Relaxed crystal structures

Hf6TcBi2 (P-62m), relaxed in r2SCAN:
{"group": "P-62m", "cell": {"a": 7.924, "c": 3.636}, "sites": [["Hf", "3f", 0.3868, 0, 0], ["Hf", "3g", 0.7547, 0, 0.5], ["Tc", "1a", 0, 0, 0], ["Bi", "2d", "1/3", "2/3", 0.5]]}

Hf6NiAs2 (P-62m), relaxed in r2SCAN:
{"group": "P-62m", "cell": {"a": 7.399, "c": 3.55}, "sites": [["Hf", "3f", 0.4088, 0, 0], ["Hf", "3g", 0.7526, 0, 0.5], ["Ni", "1a", 0, 0, 0], ["As", "2d", "1/3", "2/3", 0.5]]}

Hf6PtAs2 (P-62m), relaxed in r2SCAN:
{"group": "P-62m", "cell": {"a": 7.495, "c": 3.598}, "sites": [["Hf", "3f", 0.4101, 0, 0], ["Hf", "3g", 0.7408, 0, 0.5], ["Pt", "1a", 0, 0, 0], ["As", "2d", "1/3", "2/3", 0.5]]}

Hf6IrAs2 (P-62m), relaxed in r2SCAN:
{"group": "P-62m", "cell": {"a": 7.522, "c": 3.55}, "sites": [["Hf", "3f", 0.4098, 0, 0], ["Hf", "3g", 0.742, 0, 0.5], ["Ir", "1a", 0, 0, 0], ["As", "2d", "1/3", "2/3", 0.5]]}

Hf6PtAs2 (P-6), relaxed in r2SCAN:
{"group": "P-6", "cell": {"a": 7.307, "c": 3.781}, "sites": [["Hf", "3j", 0.3954, -0.0096, 0], ["Hf", "3k", 0.7457, 0.0123, 0.5], ["As", "1a", 0, 0, 0], ["As", "1d", "1/3", "2/3", 0.5], ["Pt", "1f", "2/3", "1/3", 0.5]]}

Hf6RhAs2 (P-62m), relaxed in r2SCAN:
{"group": "P-62m", "cell": {"a": 7.522, "c": 3.533}, "sites": [["Hf", "3f", 0.4105, 0, 0], ["Hf", "3g", 0.7439, 0, 0.5], ["Rh", "1a", 0, 0, 0], ["As", "2d", "1/3", "2/3", 0.5]]}

Hf6SiAs2 (P-62m), relaxed in r2SCAN:
{"group": "P-62m", "cell": {"a": 7.189, "c": 3.81}, "sites": [["Hf", "3f", 0.4049, 0, 0], ["Hf", "3g", 0.7503, 0, 0.5], ["Si", "1a", 0, 0, 0], ["As", "2d", "1/3", "2/3", 0.5]]}

Hf6SiAs2 (P-6), relaxed in r2SCAN:
{"group": "P-6", "cell": {"a": 7.215, "c": 3.79}, "sites": [["Hf", "3j", 0.4104, 0.0063, 0], ["Hf", "3k", 0.7438, 0.0015, 0.5], ["As", "1a", 0, 0, 0], ["As", "1d", "1/3", "2/3", 0.5], ["Si", "1f", "2/3", "1/3", 0.5]]}

Hf6GeAs2 (P-62m), relaxed in r2SCAN:
{"group": "P-62m", "cell": {"a": 7.225, "c": 3.814}, "sites": [["Hf", "3f", 0.4077, 0, 0], ["Hf", "3g", 0.7463, 0, 0.5], ["Ge", "1a", 0, 0, 0], ["As", "2d", "1/3", "2/3", 0.5]]}

Hf6IrPt2 (I4/mmm), relaxed in r2SCAN:
{"group": "I4/mmm", "cell": {"a": 3.288, "c": 31.707}, "sites": [["Ir", "2a", 0, 0, 0], ["Pt", "4e", 0, 0, 0.334], ["Hf", "4e", 0, 0, 0.1135], ["Hf", "4e", 0, 0, 0.2188], ["Hf", "4e", 0, 0, 0.4488]]}

Hf6Pt2As (P-62m), relaxed in r2SCAN:
{"group": "P-62m", "cell": {"a": 7.46, "c": 3.655}, "sites": [["Hf", "3f", 0.4022, 0, 0], ["Hf", "3g", 0.7342, 0, 0.5], ["As", "1a", 0, 0, 0], ["Pt", "2d", "1/3", "2/3", 0.5]]}
